Computed properties of Na2AgCoCl6 (P-3m1)

This crystal was modelled from Rb2AgCoCl6 (P-3m1; itself a constructed crystal) by replacing Rb by Na.

Method
VASP relaxed the cell in PBEsol, with PBE PAW potentials (Na_pv, Cl, Co, Ag), a 450 eV cutoff, Gaussian smearing of 0.02 eV. That geometry also served for the hybrid HSE06 (Quantum ESPRESSO). A copy was also relaxed with the machine-learned potential PET-OMat-S.

Computing times, on virtual CPUs of a shared Intel Xeon server
Method | k-points | One run
PBEsol (VASP) | 5×5×4 | not given
r2SCAN (VASP) | 5×5×4 | not given
B3LYP (Quantum ESPRESSO) | 3×3×2 | 4.3 min on 16 CPUs
HSE06 (Quantum ESPRESSO) | 3×3×2 | 5.3 min on 16 CPUs
PET-OMat-S | n/a | under 1 s on 1 CPU
One run is the wall time to compute the 10-atom cell from scratch, at fixed geometry with those k-points, plus any analysis of its bands, orbitals and charges, which differs between methods.

A machine-learned potential finds that this structure, once disturbed, distorts and gains at least 52 meV per atom. The HSE06 k-mesh misses a band edge, which was reached by a step of 0.14 eV along the PBEsol bands. The properties listed below are for a state with no moment on Co.

Properties
Method | Band gap (eV) | Formation energy (eV/atom) | Volume per atom (Å³) | Harmonic-mean electron mass (m_e)
PBEsol | 0.84 | −1.016 | 24.62 | 1.488
HSE06 | 2.50 | n/a | n/a | n/a
PET-OMat-S | n/a | −1.158 | 26.99 | n/a

In PBEsol the gap is indirect; the valence edge is mainly Co d, Cl p and Ag d; the conduction edge is mainly Co d. TASK in the program GPAW has no result, as it didn't converge within the allowed steps. PBEsol+DMFT in the program w2dynamics has no result, as it moved more charge than its fixed density allows.

Stability
At 0 K, PBEsol finds it unstable, with imaginary vibration at the zone centre (down to 82i cm⁻¹).

Structure
The crystal is trigonal (P-3m1). Its primitive cell in extended XYZ format, in Å:
10
Lattice="6.5675 0 0 -3.2837 5.6876 0 0 0 6.5922" pbc="T T T"
Cl -1.713 4.781 4.599
Cl 4.997 0.907 1.993
Cl 0 1.814 4.599
Cl 3.284 3.874 1.993
Cl 1.713 4.781 4.599
Cl 1.571 0.907 1.993
Co 0 0 3.296
Na 0 3.792 2.555
Na 3.284 1.896 4.037
Ag 0 0 0